Relaxed surfaces of NaRhPb2 (Cmcm)

Miller indices refer to the conventional cell with roughly a = 4.3 Å, b = 11.3 Å, c = 7.8 Å. A slab's termination, or an adsorbate's site, needn't be the most stable one. Unless it was free, the lattice is the bulk crystal's, which may come from another functional.

A (010) slab (6 Na, 12 Pb and 6 Rh atoms), relaxed in r2SCAN:
24
Lattice="4.3089 0 0 0 7.8819 0 0 0 30.2117" pbc="T T F"
Na 0 5.911 7.694
Pb 2.154 0.384 8.314
Pb 2.154 3.557 8.314
Rh 0 1.97 9.193
Rh 2.154 5.911 9.989
Pb 0 4.282 10.718
Pb 0 7.541 10.718
Na 2.154 1.97 11.608
Na 2.154 5.911 13.035
Pb 0 0.347 13.918
Pb 0 3.594 13.918
Rh 2.154 1.97 14.689
Rh 0 5.911 15.523
Pb 2.154 4.288 16.294
Pb 2.154 7.535 16.294
Na 0 1.97 17.176
Na 0 5.911 18.604
Pb 2.154 0.341 19.493
Pb 2.154 3.6 19.493
Rh 0 1.97 20.222
Rh 2.154 5.911 21.019
Pb 0 4.325 21.898
Pb 0 7.498 21.898
Na 2.154 1.97 22.517

A (041) slab (8 Na, 16 Pb and 8 Rh atoms), relaxed in r2SCAN:
32
Lattice="4.3089 0 0 2.1545 16.7301 0 0 0 28.0027" pbc="T T F"
Na 2.154 15.349 7.855
Pb 4.309 13.315 9.123
Pb 4.309 0.975 9.987
Rh 4.309 16.012 10.002
Pb 4.309 10.304 10.103
Na 2.154 7.838 10.263
Rh 2.154 12.112 10.457
Pb 2.154 14.751 11.249
Pb 4.309 5.761 11.632
Rh 4.309 8.573 12.408
Pb 2.154 10.351 12.6
Pb 4.309 2.751 12.712
Na 4.309 12.814 12.736
Na 2.154 0.311 12.795
Rh 2.154 4.523 12.982
Pb 2.154 7.234 13.614
Pb 2.154 15.127 14.389
Rh 4.309 1.108 15.021
Na 4.309 5.32 15.207
Pb 2.154 2.88 15.291
Na 4.309 9.547 15.266
Pb 2.154 12.01 15.403
Rh 4.309 13.787 15.594
Pb 4.309 16.6 16.371
Pb 2.154 7.61 16.754
Rh 2.154 10.248 17.546
Na 2.154 14.523 17.739
Pb 4.309 12.056 17.9
Pb 2.154 4.656 18.016
Rh 4.309 6.348 18.001
Pb 4.309 9.046 18.88
Na 2.154 7.011 20.148

A (170) slab (16 Na, 32 Pb and 16 Rh atoms), relaxed in r2SCAN with the first 24 atoms held:
64
Lattice="7.8819 0 0 0 16.0886 0 0 0 26.9969" pbc="T T F"
Na 1.97 11.87 11.912
Pb 0.35 2.65 11.985
Pb 3.591 2.65 11.985
Rh 1.97 4.938 12.012
Rh 5.911 7.247 11.984
Pb 4.291 9.535 12.011
Pb 7.532 9.535 12.011
Na 5.911 0.315 12.083
Na 1.97 15.909 13.413
Pb 0.35 6.689 13.485
Pb 3.591 6.689 13.485
Rh 1.97 8.977 13.513
Rh 5.911 11.286 13.484
Pb 4.291 13.574 13.512
Pb 7.532 13.574 13.512
Na 5.911 4.354 13.584
Na 1.97 3.86 14.914
Pb 4.291 1.525 15.012
Pb 7.532 1.525 15.012
Pb 0.35 10.728 14.986
Pb 3.591 10.728 14.986
Rh 1.97 13.016 15.013
Rh 5.911 15.325 14.985
Na 5.911 8.393 15.085
Pb 4.276 13.49 7.567
Pb 7.547 13.49 7.567
Na 1.97 15.732 7.658
Rh 5.911 11.359 7.933
Pb 0.39 10.606 8.937
Pb 3.551 10.606 8.937
Pb 4.32 1.464 8.985
Pb 7.503 1.464 8.985
Na 1.97 3.691 9.127
Na 5.911 8.344 9.12
Rh 1.97 12.887 9.139
Rh 5.911 15.255 9.17
Pb 4.311 5.498 10.477
Pb 7.512 5.498 10.477
Na 1.97 7.827 10.471
Pb 0.35 14.69 10.536
Pb 3.591 14.69 10.536
Rh 1.97 0.865 10.58
Rh 5.911 3.169 10.567
Na 5.911 12.365 10.66
Na 1.97 7.899 16.337
Rh 1.97 1.006 16.43
Rh 5.911 3.31 16.417
Pb 4.29 5.574 16.461
Pb 7.532 5.574 16.461
Na 5.911 12.437 16.526
Pb 0.37 14.765 16.52
Pb 3.571 14.765 16.52
Rh 1.97 5.009 17.827
Na 5.911 0.484 17.87
Rh 5.911 7.377 17.858
Na 1.97 11.92 17.877
Pb 0.379 2.711 18.012
Pb 3.562 2.711 18.012
Pb 4.331 9.658 18.06
Pb 7.492 9.658 18.06
Rh 1.97 8.905 19.064
Na 5.911 4.532 19.339
Pb 0.335 6.774 19.43
Pb 3.606 6.774 19.43

A (021) slab (6 Na, 12 Pb and 6 Rh atoms), relaxed in r2SCAN:
24
Lattice="4.3089 0 0 2.1545 9.6708 0 0 0 29.6481" pbc="T T F"
Na 2.154 8.779 7.746
Pb 4.309 1.949 9.154
Pb 4.309 7.135 9.51
Rh 2.154 0.316 9.627
Rh 2.154 6.325 11.085
Pb 4.309 4.471 11.247
Pb 2.154 9.103 11.168
Na 2.154 2.106 12.015
Na 4.309 7.67 13.159
Pb 2.154 5.273 13.659
Rh 4.309 3.526 13.972
Pb 4.309 0.683 14.102
Pb 2.154 2.633 15.546
Rh 4.309 9.462 15.676
Pb 2.154 7.715 15.989
Na 4.309 5.318 16.489
Na 4.309 1.211 17.633
Pb 4.309 8.516 18.402
Pb 2.154 3.884 18.48
Rh 2.154 6.662 18.563
Rh 4.309 3.001 20.021
Pb 4.309 5.853 20.138
Pb 2.154 1.368 20.494
Na 2.154 4.208 21.903
